Relaxed point defects in Bi2Se3O10 (C2/c)

Each is one defect in a periodic cell, named by the atoms that it adds and removes. Nearby atoms may have rearranged, and its site needn't be the most stable one. Unless it was free, the lattice is the bulk crystal's, which may come from another functional.

Te in place of one Se atom (Bi12O60Se17Te, charge +2), loosely relaxed in r2SCAN:
90
Lattice="-4.8414 3.7838 -7.4423 3.1583 -7.5676 -7.4482 -7.9997 -11.3514 0.0059" pbc="T T T"
O -4.41 -8.619 -13.2
Se -2.353 -4.477 -13.102
O -9.093 -14.786 -12.757
Bi -5.682 -10.339 -12.461
O -5.886 -5.901 -12.121
O -6.275 -13.518 -12.026
O -8.089 -10.94 -11.967
O -2.526 -5.408 -11.743
O -6.47 -8.367 -11.424
Se -5.348 -7.067 -11.028
O 0.028 -6.909 -10.957
Se -5.587 -14.598 -10.897
Te -9.83 -11.635 -10.801
O -3.814 -9.824 -10.765
O -8.275 -10.401 -10.574
O -3.724 -1.966 -10.529
Bi -8.496 -8.046 -10.195
O -8.896 -12.991 -9.994
Bi -0.772 -4.972 -10.038
O -5.218 -3.95 -9.832
O -5.43 -11.615 -9.745
O -6.22 -6.704 -9.555
O -6.435 -14.261 -9.446
Se -4.078 -10.714 -9.403
O -10.452 -10.602 -9.177
O -2.045 -6.615 -9.218
Se -3.973 -3.006 -9.245
O -2.79 -11.697 -9.009
O -10.597 -7.565 -8.999
O -2.655 -3.902 -8.85
Bi -7.064 -4.823 -8.659
Bi 0.768 -8.718 -8.562
Bi -7.344 -12.5 -8.462
O -7.424 -1.729 -8.362
O -7.629 -9.145 -8.343
O 0.411 -5.52 -8.186
O -4.185 -17.14 -8.023
O -4.253 -9.778 -8.039
O -4.36 -2.207 -7.857
Se -2.715 -14.512 -7.719
Se -2.692 -7.062 -7.711
O -0.049 -10.607 -7.595
O -8.029 -6.669 -7.626
Se -2.942 0.353 -7.522
O -1.548 -8.357 -7.368
O -0.105 -3.013 -7.422
Se -6.952 -15.664 -7.157
Se -7.059 -8.089 -7.152
O -1.696 -0.837 -7.214
Se -6.897 -0.552 -7.229
O -5.262 -5.44 -7.149
O -5.257 2.186 -7.018
O -5.416 -13.115 -6.858
O -9.846 -4.462 -6.9
O -2.032 -13.274 -6.765
O -10.271 -9.728 -6.622
Bi -10.244 -6.664 -6.555
O -2.111 -5.88 -6.607
Bi -2.362 -10.275 -6.506
Bi -2.424 -2.748 -6.218
O -7.01 -3.896 -6.104
O -6.847 -11.114 -5.964
O 1.09 -7.448 -6.019
O -8.043 -8.406 -5.787
Se -5.625 -4.723 -5.683
O -3.57 -8.599 -5.56
O 0.463 -4.743 -5.609
Se -5.617 -12.148 -5.537
O -3.645 -1.044 -5.411
O -4.211 -11.317 -5.168
O -4.398 -3.757 -5.139
Bi -0.799 -6.422 -4.886
Bi -8.872 -10.291 -4.805
O -1.124 -2.004 -4.52
O -5.868 -5.782 -4.445
O -5.912 -12.947 -4.12
Se -4.24 -8.177 -4.066
O -1.678 -4.513 -3.922
Se -4.303 -0.613 -3.894
O -9.689 -8.473 -3.769
O -3.095 -6.905 -3.637
Se -0.549 -3.223 -3.472
O -6.931 -9.596 -3.329
O -3.645 -9.364 -2.957
O -3.731 -1.822 -2.836
Bi -3.959 -5.047 -2.645
O -8.449 -11.421 -2.305
O -1.198 -2.846 -1.953
Se -7.136 -10.481 -1.944
O -4.932 -6.871 -1.702

Te in place of one Se atom (Bi12O60Se17Te, charge +4, atomic moments summing to 1.7 μB), loosely relaxed in r2SCAN:
90
Lattice="-4.8414 3.7838 -7.4423 3.1583 -7.5676 -7.4482 -7.9997 -11.3514 0.0059" pbc="T T T"
O -4.189 -8.584 -13.161
Se -2.352 -4.464 -13.068
O -8.622 -11.679 -12.976
O -9.096 -14.767 -12.727
Bi -5.399 -10.2 -12.409
O -6.279 -13.485 -12.073
O -8.144 -10.913 -12.129
O -5.871 -5.782 -12.11
O -2.508 -5.393 -11.706
O -6.375 -8.268 -11.507
Se -1.133 -8.143 -11.294
Se -5.315 -6.947 -11.022
Se -5.636 -14.51 -10.869
O 0.054 -6.871 -10.909
O -3.75 -9.833 -10.718
Te -10.364 -11.8 -10.597
O -3.782 -1.879 -10.282
Bi -8.427 -7.798 -10.148
O -8.91 -12.715 -9.987
Bi -0.729 -4.938 -10.03
O -5.227 -3.946 -9.757
O -5.45 -11.556 -9.703
O -6.292 -6.675 -9.596
O -6.585 -14.194 -9.478
Se -4.071 -10.709 -9.336
O -2.041 -6.577 -9.206
O -10.65 -10.616 -9.119
O -10.556 -7.541 -9.047
Se -4.037 -3.068 -9.037
O -2.792 -11.692 -8.943
O -2.627 -3.833 -8.757
Bi 0.77 -8.663 -8.492
Bi -7.206 -4.807 -8.508
O -7.613 -9.289 -8.406
Bi -7.339 -12.445 -8.341
O -7.407 -1.686 -8.343
O 0.412 -5.48 -8.142
O -4.234 -9.73 -8.009
O -4.177 -17.212 -7.949
Se -2.54 -14.637 -7.778
O -8.055 -6.827 -7.788
Se -2.698 -7.039 -7.721
O -4.463 -2.284 -7.668
O -0.025 -10.576 -7.525
O -1.533 -8.31 -7.327
O -9.564 -4.664 -7.261
O -0.078 -2.968 -7.304
Se -6.824 -0.494 -7.262
Se -3.038 0.324 -7.337
Se -7.045 -8.235 -7.219
O -1.769 -0.851 -7.209
Se -6.943 -15.653 -7.09
O -5.315 -5.51 -7.094
O -5.256 2.207 -6.993
O -5.329 -13.01 -6.904
O -1.881 -13.443 -6.765
Bi -10.22 -6.779 -6.563
O -2.139 -5.847 -6.599
Bi -2.339 -10.231 -6.466
O -10.32 -9.741 -6.55
O -6.955 -3.871 -6.097
Bi -2.368 -2.769 -6.139
O 1.074 -7.458 -5.981
O -6.882 -11.198 -5.879
O -8.04 -8.456 -5.85
Se -5.595 -4.748 -5.637
Se -5.569 -12.155 -5.506
O -3.555 -8.559 -5.545
O 0.485 -4.775 -5.547
O -3.594 -1.026 -5.345
O -4.234 -11.219 -5.121
O -4.357 -3.792 -5.114
Bi -0.87 -6.445 -4.919
Bi -8.839 -10.286 -4.695
O -1.102 -1.955 -4.468
O -5.9 -5.737 -4.363
O -5.779 -13.057 -4.146
Se -4.258 -8.104 -4.083
O -1.705 -4.464 -3.939
O -9.681 -8.422 -3.761
O -3.108 -6.843 -3.677
Se -0.588 -3.198 -3.425
O -6.961 -9.539 -3.28
O -3.689 -9.3 -2.913
O -3.732 -1.778 -2.782
Bi -3.952 -4.958 -2.633
O -8.421 -11.431 -2.305
Se -7.128 -10.472 -1.915
O -1.243 -2.831 -1.915
O -4.88 -6.819 -1.806

Te in place of one Se atom (Bi12O60Se17Te, charge -2), loosely relaxed in r2SCAN:
90
Lattice="-4.8414 3.7838 -7.4423 3.1583 -7.5676 -7.4482 -7.9997 -11.3514 0.0059" pbc="T T T"
O -4.63 -8.424 -13.112
O -8.454 -12.283 -12.995
Se -2.496 -4.579 -12.966
O -1.193 -3.596 -12.652
Bi -5.746 -10.166 -12.279
O -5.929 -13.411 -12.051
O -5.997 -5.807 -12.024
O -2.718 -5.397 -11.543
Te -9.293 -11.944 -11.349
O -6.525 -8.298 -11.224
O -8.035 -10.524 -11.033
Se -5.386 -6.976 -10.937
O -3.829 -9.556 -10.668
O -3.765 -2.511 -10.594
O -8.382 -13.178 -10.294
Bi -8.782 -8.708 -9.988
Bi -0.769 -4.803 -9.925
O -5.345 -11.45 -9.77
O -5.903 -3.552 -9.816
O -5.959 -14.209 -9.44
O -6.005 -6.49 -9.428
Se -4.073 -10.487 -9.325
Se -3.978 -3.624 -9.271
O -9.99 -10.478 -9.237
O -1.949 -6.535 -9.19
O -2.727 -11.355 -8.897
O -10.844 -7.798 -8.918
O -2.159 -3.546 -8.771
Bi 0.689 -8.67 -8.557
Bi -7.242 -4.772 -8.648
Bi -7.168 -12.546 -8.537
O -7.465 -9.409 -8.323
O 0.501 -5.46 -8.158
O -7.69 -1.67 -8.229
O -4.236 -17.137 -8.029
O -4.374 -9.615 -7.951
O -4.288 -2.667 -7.865
Se -2.747 -14.548 -7.698
O -8.174 -6.965 -7.742
Se -2.698 -6.91 -7.686
Se -2.696 0.413 -7.731
O -0.128 -10.521 -7.56
O -7.848 -14.321 -7.354
O -1.572 -0.87 -7.397
O -1.63 -8.295 -7.338
Se -6.995 -8.132 -7.253
O -9.614 -4.48 -7.288
Se -7.05 -0.511 -7.173
Se -6.84 -15.714 -7.008
O -5.187 -12.954 -7.009
O -5.486 -5.502 -6.869
O -5.389 2.01 -6.825
O -10.12 -9.733 -6.672
O -2.193 -13.356 -6.598
O -2.144 -5.756 -6.608
Bi -2.407 -2.852 -6.561
Bi -2.456 -10.13 -6.372
Bi -10.453 -6.367 -6.356
O -6.944 -11.343 -5.979
O 1.002 -7.504 -5.965
O -6.904 -3.488 -5.976
O -7.644 -8.582 -5.743
Se -5.564 -12.171 -5.598
Se -5.678 -4.518 -5.554
O -3.68 -8.476 -5.536
O 0.476 -4.761 -5.52
O -3.527 -1.032 -5.548
O -4.331 -11.184 -5.1
O -4.274 -3.742 -5.129
Bi -8.871 -10.259 -4.832
Bi -0.781 -6.495 -4.467
O -1.087 -2.063 -4.464
O -5.793 -13.191 -4.315
O -6.033 -5.343 -4.157
Se -4.205 -0.554 -4.066
Se -4.397 -8.046 -4.049
O -9.578 -8.341 -3.887
O -3.374 -6.663 -3.771
O -1.649 -4.547 -3.704
O -3.102 0.729 -3.676
Se -8.474 -7.028 -3.53
Se -0.535 -3.206 -3.383
O -6.889 -9.705 -3.295
O -3.736 -9.157 -2.932
O -3.693 -1.729 -2.899
Bi -4.04 -4.843 -2.663
O -8.613 -11.342 -2.283
Se -7.212 -10.544 -1.906
O -1.225 -2.781 -1.857
O -5.212 -6.56 -1.753

Te in place of one Se atom (Bi12O60Se17Te, charge -1, atomic moments summing to 0.8 μB), loosely relaxed in r2SCAN:
90
Lattice="-4.8414 3.7838 -7.4423 3.1583 -7.5676 -7.4482 -7.9997 -11.3514 0.0059" pbc="T T T"
O -4.6 -8.482 -13.135
O -8.435 -12.296 -12.986
Se -2.501 -4.591 -12.97
O -1.194 -3.626 -12.629
Bi -5.761 -10.19 -12.272
O -5.969 -13.4 -12.009
O -5.971 -5.818 -12.041
O -2.755 -5.399 -11.544
Te -9.312 -11.918 -11.369
O -6.525 -8.297 -11.262
O -8.05 -10.504 -11.052
O 0.014 -6.799 -11.083
Se -5.375 -6.991 -10.951
Se -5.352 -14.585 -10.946
O -3.834 -9.589 -10.676
O -3.743 -2.334 -10.621
O -8.478 -13.159 -10.257
Bi -8.788 -8.681 -10.023
Bi -0.806 -4.849 -9.97
O -5.369 -11.459 -9.758
O -5.768 -3.601 -9.794
O -6.016 -14.212 -9.413
O -5.998 -6.513 -9.44
Se -4.074 -10.516 -9.329
Se -4.033 -3.322 -9.26
O -9.962 -10.459 -9.226
O -1.979 -6.567 -9.182
O -2.739 -11.414 -8.927
O -10.789 -7.747 -8.896
O -2.316 -3.675 -8.735
Bi 0.704 -8.707 -8.554
Bi -7.273 -4.855 -8.608
Bi -7.216 -12.54 -8.536
O -7.477 -9.332 -8.303
O -7.66 -1.723 -8.257
O 0.473 -5.493 -8.201
O -4.293 -17.192 -7.981
O -4.345 -9.644 -7.948
O -4.278 -2.333 -7.902
Se -2.758 -14.59 -7.71
Se -2.696 -6.977 -7.678
Se -2.693 0.468 -7.727
O -0.121 -10.572 -7.582
O -8.087 -6.864 -7.65
O -7.957 -14.356 -7.433
O -1.62 -8.35 -7.358
O -1.584 -0.837 -7.367
O -9.623 -4.531 -7.333
Se -6.955 -8.114 -7.211
Se -7.033 -0.554 -7.194
Se -6.89 -15.707 -7.089
O -5.379 -5.397 -6.998
O -5.282 -13.049 -6.937
O -5.399 1.996 -6.827
O -10.11 -9.69 -6.659
O -2.181 -13.398 -6.626
O -2.112 -5.847 -6.569
Bi -2.438 -10.193 -6.371
Bi -2.427 -2.73 -6.432
Bi -10.455 -6.392 -6.339
O -6.948 -11.299 -5.983
O 1.014 -7.495 -5.986
O -6.968 -3.606 -5.979
O -7.646 -8.549 -5.714
Se -5.604 -12.173 -5.571
O 0.444 -4.765 -5.583
Se -5.655 -4.542 -5.604
O -3.633 -8.514 -5.522
O -3.533 -0.962 -5.514
O -4.323 -11.221 -5.126
O -4.324 -3.667 -5.142
Bi -8.853 -10.227 -4.825
Bi -0.786 -6.46 -4.646
O -1.105 -2.078 -4.503
O -5.931 -5.495 -4.277
O -5.856 -13.113 -4.23
Se -4.341 -8.121 -4.022
Se -4.239 -0.53 -4.023
O -9.61 -8.335 -3.87
O -1.651 -4.566 -3.773
O -3.271 -6.779 -3.662
Se -0.545 -3.234 -3.417
O -6.929 -9.682 -3.251
O -3.715 -9.276 -2.93
O -3.696 -1.713 -2.901
Bi -4.04 -4.924 -2.651
O -8.572 -11.427 -2.277
Se -7.218 -10.561 -1.878
O -1.247 -2.827 -1.902
O -5.238 -6.603 -1.776

Te in place of one Se atom (Bi12O60Se17Te, charge +1, atomic moments summing to 0.8 μB), loosely relaxed in r2SCAN:
90
Lattice="-4.8414 3.7838 -7.4423 3.1583 -7.5676 -7.4482 -7.9997 -11.3514 0.0059" pbc="T T T"
O -4.452 -8.554 -13.172
O -8.502 -12.231 -12.999
Se -2.48 -4.625 -13.034
O -1.166 -3.708 -12.613
Bi -5.66 -10.203 -12.291
O -6.024 -13.275 -11.959
O -5.947 -5.804 -12.014
O -2.757 -5.5 -11.654
Se -9.234 -11.788 -11.534
O -6.484 -8.305 -11.38
O -8.135 -10.497 -11.101
O -0.033 -6.774 -11.057
Se -5.485 -14.453 -10.85
Se -5.385 -7.018 -10.939
O -3.79 -9.754 -10.751
O -3.872 -2.072 -10.596
O -8.737 -13.008 -10.451
Bi -0.869 -4.918 -10.137
Bi -8.937 -8.578 -10.017
O -5.335 -4.023 -9.715
O -5.428 -11.423 -9.573
O -6.305 -14.079 -9.394
O -6.125 -6.675 -9.437
Se -4.04 -10.563 -9.322
Se -4.097 -3.032 -9.271
O -9.918 -10.426 -9.177
O -2.038 -6.599 -9.203
O -2.762 -11.553 -8.938
O -2.703 -3.842 -8.839
Bi -7.598 -12.301 -8.676
O -10.712 -7.588 -8.701
Bi -7.284 -4.998 -8.56
Bi 0.753 -8.676 -8.519
O -7.523 -9.348 -8.269
O 0.413 -5.498 -8.34
O -7.509 -1.707 -8.341
O -4.138 -9.537 -8.028
O -4.396 -2.212 -7.851
O -4.376 -17.209 -7.844
Se -2.67 -14.596 -7.755
Se -2.711 -6.968 -7.69
Se -2.736 0.515 -7.735
O -0.05 -10.57 -7.582
O -1.772 -0.949 -7.564
O -8.064 -6.864 -7.546
O -0.112 -2.97 -7.525
O -9.628 -4.599 -7.363
Se -6.972 -15.672 -7.284
Se -6.904 -8.169 -7.219
O -1.531 -8.191 -7.205
Se -6.937 -0.552 -7.227
O -5.349 -5.488 -6.982
O -5.363 2.023 -6.933
O -2.045 -13.427 -6.694
O -10.068 -9.76 -6.597
O -2.156 -5.732 -6.62
Bi -2.336 -10.175 -6.372
Bi -2.486 -2.779 -6.45
Bi -10.453 -6.409 -6.303
O -7.348 -11.595 -6.157
O -4.69 -12.094 -6.092
O 1.049 -7.501 -6.041
O -7.021 -3.761 -6.032
O -7.504 -8.6 -5.672
O 0.446 -4.798 -5.749
Se -5.657 -4.605 -5.617
O -3.685 -8.613 -5.52
O -3.296 -0.975 -5.418
Te -6.589 -13.067 -5.331
O -4.381 -3.619 -5.21
O -4.06 -11.449 -5.121
Bi -0.847 -6.454 -4.926
Bi -8.769 -10.152 -4.793
O -0.598 -2.15 -4.61
O -5.868 -5.523 -4.255
Se -4.304 -8.141 -4.004
O -1.645 -4.492 -3.953
Se -4.203 -0.579 -4.023
O -9.684 -8.219 -3.895
O -6.134 -12.488 -3.663
O -3.157 -6.829 -3.681
Se -0.439 -3.403 -3.355
O -6.956 -9.568 -3.091
O -3.712 -9.345 -2.94
O -3.657 -1.71 -2.874
Bi -4.026 -4.962 -2.659
O -8.517 -11.456 -2.192
O -1.228 -2.831 -1.995
Se -7.22 -10.519 -1.767
O -5.088 -6.69 -1.812

Te in place of one Se atom (Bi12O60Se17Te, charge +3, atomic moments summing to 0.9 μB), loosely relaxed in r2SCAN:
90
Lattice="-4.8414 3.7838 -7.4423 3.1583 -7.5676 -7.4482 -7.9997 -11.3514 0.0059" pbc="T T T"
O -4.26 -8.585 -13.197
Se -2.357 -4.466 -13.097
O -9.109 -14.756 -12.761
Bi -5.503 -10.256 -12.465
O -5.869 -5.84 -12.133
O -6.33 -13.507 -12.017
O -7.959 -10.832 -12.041
O -2.509 -5.392 -11.732
O -6.402 -8.312 -11.474
Se -5.312 -6.999 -11.043
Se -5.617 -14.57 -10.888
O 0.033 -6.903 -10.937
O -8.42 -10.431 -10.837
Te -10.11 -11.807 -10.724
O -3.768 -9.827 -10.749
O -3.73 -1.902 -10.381
Bi -8.409 -7.9 -10.154
O -8.931 -12.979 -9.957
Bi -0.75 -4.969 -10.029
O -5.233 -3.921 -9.825
O -5.476 -11.544 -9.742
O -6.25 -6.687 -9.592
O -6.457 -14.243 -9.433
Se -4.082 -10.716 -9.387
O -10.508 -10.689 -9.207
O -2.045 -6.616 -9.212
Se -4.008 -3.034 -9.141
O -2.831 -11.744 -9.008
O -10.567 -7.572 -9.047
O -2.668 -3.905 -8.802
Bi -7.099 -4.798 -8.606
Bi 0.761 -8.693 -8.549
Bi -7.323 -12.5 -8.397
O -7.597 -9.201 -8.363
O -7.402 -1.705 -8.363
O 0.405 -5.509 -8.159
O -4.224 -9.761 -8.033
O -4.424 -2.261 -7.757
Se -2.652 -14.531 -7.704
Se -2.708 -7.076 -7.723
O -8.042 -6.732 -7.721
O -0.046 -10.593 -7.584
Se -2.984 0.302 -7.463
O -0.09 -3.001 -7.363
O -1.554 -8.355 -7.344
Se -6.847 -0.503 -7.272
Se -7.064 -8.14 -7.161
O -5.248 -5.461 -7.184
O -1.734 -0.881 -7.231
Se -6.951 -15.671 -7.115
O -9.764 -4.499 -6.952
O -5.257 2.197 -7.013
O -5.415 -13.051 -6.885
O -1.955 -13.291 -6.76
O -10.292 -9.767 -6.637
Bi -10.261 -6.665 -6.56
O -2.148 -5.887 -6.604
Bi -2.372 -10.278 -6.491
Bi -2.405 -2.786 -6.172
O -6.965 -3.92 -6.14
O -6.866 -11.091 -5.976
O 1.071 -7.458 -6.008
O -8.085 -8.411 -5.82
Se -5.59 -4.766 -5.702
O 0.449 -4.771 -5.577
Se -5.657 -12.149 -5.516
O -3.592 -8.612 -5.548
O -3.621 -1.047 -5.39
O -4.25 -11.33 -5.108
O -4.379 -3.802 -5.128
Bi -0.853 -6.446 -4.916
Bi -8.851 -10.289 -4.767
O -5.872 -5.833 -4.486
O -1.136 -1.997 -4.501
O -6.036 -13.002 -4.171
Se -4.265 -8.163 -4.067
O -1.704 -4.508 -3.925
Se -4.305 -0.605 -3.883
O -9.695 -8.465 -3.75
O -3.109 -6.9 -3.654
Se -0.57 -3.225 -3.464
O -6.932 -9.597 -3.352
O -3.666 -9.346 -2.931
O -3.744 -1.811 -2.82
Bi -3.962 -5.037 -2.63
O -8.437 -11.421 -2.315
Se -7.115 -10.489 -1.964
O -1.216 -2.841 -1.947
O -4.892 -6.875 -1.702
O -7.308 -9.585 -0.589

Te in place of one Se atom (Bi24O120Se35Te), loosely relaxed in r2SCAN:
180
Lattice="-4.8414 11.3514 -7.4423 -4.8414 -11.3514 -7.4423 -15.9993 0 0.0118" pbc="T T T"
Bi -23.275 1.156 -13.777
O -11.804 0.091 -13.431
O -20.512 -0.949 -13.123
Se -10.474 -0.805 -13.013
O -24.396 2.839 -12.984
O -16.42 -0.947 -12.916
O -9.177 0.142 -12.599
Bi -21.679 -2.641 -12.262
Bi -13.683 1.143 -12.268
O -13.964 -2.056 -11.988
O -21.995 1.72 -11.972
O -10.721 -1.712 -11.651
O -18.728 2.065 -11.647
Se -9.129 -4.326 -11.412
Se -17.128 -0.546 -11.414
Te -9.314 3.253 -11.414
O -14.492 -4.552 -11.289
O -22.504 -0.78 -11.273
O -14.498 3.016 -11.291
O -8.013 -3.018 -11.033
O -16.016 0.769 -11.036
O -8.031 4.63 -11.043
Se -13.384 -3.238 -10.903
Se -21.392 0.538 -10.901
Se -13.392 4.33 -10.904
O -11.786 -5.854 -10.664
O -19.791 -2.072 -10.658
O -11.773 1.703 -10.651
O -19.798 5.498 -10.661
O -8.548 -5.511 -10.328
O -16.549 -1.727 -10.329
O -16.551 5.837 -10.325
O -8.588 1.993 -10.236
Bi -16.833 -4.928 -10.052
Bi -16.846 2.639 -10.05
Bi -8.827 -1.145 -10.041
Bi -8.77 6.473 -10.04
O -13.361 -7.672 -9.713
O -21.365 -3.89 -9.697
O -13.37 -0.103 -9.71
O -21.37 3.675 -9.709
O -13.368 7.458 -9.699
O -22.09 -6.627 -9.395
O -14.091 -2.84 -9.401
O -22.076 0.929 -9.386
O -14.099 4.728 -9.403
Se -12.042 -6.758 -9.3
Se -20.044 -2.974 -9.293
Se -12.047 0.798 -9.288
Se -20.053 4.591 -9.299
Se -12.044 8.369 -9.288
O -18 -6.62 -9.207
O -9.997 -2.841 -9.188
O -18.007 0.942 -9.194
O -9.952 4.721 -9.207
O -18.005 8.509 -9.19
O -10.723 -7.671 -8.886
O -18.723 -3.887 -8.883
O -10.738 -0.128 -8.871
O -18.731 3.676 -8.888
O -10.731 7.451 -8.873
Bi -7.272 2.609 -8.555
Bi -15.256 -8.718 -8.541
Bi -7.256 -4.935 -8.546
Bi -15.259 -1.148 -8.541
Bi -15.262 6.424 -8.537
O -7.546 -9.304 -8.273
O -15.542 -5.513 -8.266
O -7.54 -1.737 -8.261
O -15.548 2.055 -8.268
O -7.507 5.852 -8.266
O -15.545 9.615 -8.266
O -20.305 -9.644 -7.958
O -12.299 -5.854 -7.935
O -20.296 -2.07 -7.927
O -12.304 1.71 -7.931
O -20.303 5.493 -7.931
O -12.3 9.28 -7.927
Se -10.705 -10.809 -7.695
Se -18.695 -7.036 -7.702
Se -10.703 -3.24 -7.687
Se -18.711 0.545 -7.69
Se -10.685 4.327 -7.705
Se -18.71 8.109 -7.687
O -16.07 -10.592 -7.572
O -8.079 -6.811 -7.566
O -16.081 -3.019 -7.56
O -16.083 4.55 -7.564
O -8.062 8.339 -7.562
O -8.074 0.749 -7.546
O -17.572 -8.346 -7.34
O -9.591 -4.557 -7.306
O -17.593 -0.766 -7.308
O -9.591 3.007 -7.31
O -17.597 6.797 -7.305
O -9.592 10.583 -7.311
Se -6.96 -8.12 -7.196
Se -14.969 -4.335 -7.175
Se -6.956 -0.56 -7.172
Se -14.969 3.238 -7.184
Se -6.941 7.035 -7.174
Se -14.962 10.799 -7.184
O -13.373 -9.288 -6.933
O -5.364 -5.51 -6.927
O -13.367 -1.72 -6.942
O -5.36 2.046 -6.924
O -13.37 5.846 -6.941
O -5.359 9.651 -6.937
O -10.121 -9.625 -6.609
O -18.12 -5.851 -6.617
O -10.12 -2.062 -6.599
O -18.13 1.729 -6.61
O -10.105 5.508 -6.624
O -18.132 9.291 -6.603
Bi -10.424 -6.426 -6.333
Bi -18.411 -2.638 -6.331
Bi -10.417 1.137 -6.321
Bi -18.424 4.924 -6.328
Bi -10.417 8.71 -6.333
O -14.958 -7.474 -5.978
O -6.936 -3.681 -5.986
O -14.944 0.097 -5.991
O -6.938 3.878 -5.979
O -14.943 7.668 -5.989
O -7.634 -8.53 -5.679
O -15.678 -4.737 -5.676
O -7.656 -0.962 -5.667
O -15.672 2.836 -5.681
O -7.651 6.621 -5.679
Se -13.635 -8.384 -5.571
Se -5.617 -4.593 -5.571
Se -13.625 -0.818 -5.577
Se -5.62 2.96 -5.572
Se -13.624 6.752 -5.578
O -11.587 -4.734 -5.472
O -3.581 -0.949 -5.478
O -11.579 2.837 -5.476
O -3.589 6.617 -5.475
O -12.314 -7.468 -5.163
O -4.295 -3.68 -5.166
O -12.306 0.098 -5.164
O -4.3 3.877 -5.16
O -12.303 7.666 -5.17
Bi -16.859 -6.426 -4.81
Bi -8.832 -2.649 -4.812
Bi -16.834 1.139 -4.826
Bi -8.823 4.928 -4.822
O -9.126 -5.841 -4.548
O -17.114 -2.048 -4.546
O -9.12 1.72 -4.545
O -17.129 5.503 -4.541
O -5.874 -5.49 -4.202
O -13.882 -1.721 -4.213
O -5.877 2.067 -4.199
O -13.88 5.853 -4.211
Se -12.29 -4.333 -3.968
Se -4.284 -0.548 -3.975
Se -12.283 3.241 -3.972
O -17.652 -4.535 -3.835
O -9.655 -0.774 -3.842
O -17.655 3.007 -3.834
O -11.174 -3.022 -3.588
O -3.175 0.767 -3.597
O -11.169 4.555 -3.598
Se -16.533 -3.225 -3.458
Se -8.538 0.537 -3.461
Se -16.546 4.323 -3.458
O -6.947 -2.082 -3.212
O -14.945 1.699 -3.242
O -3.698 -1.725 -2.887
O -11.701 2.059 -2.889
Bi -11.993 -1.151 -2.606
Bi -3.998 2.638 -2.62
O -16.528 -0.111 -2.284
O -17.238 -2.83 -1.953
O -9.238 0.942 -1.96
Se -15.204 0.8 -1.874
O -5.162 0.943 -1.754
O -13.889 -0.118 -1.461
Bi -2.407 -1.137 -1.103
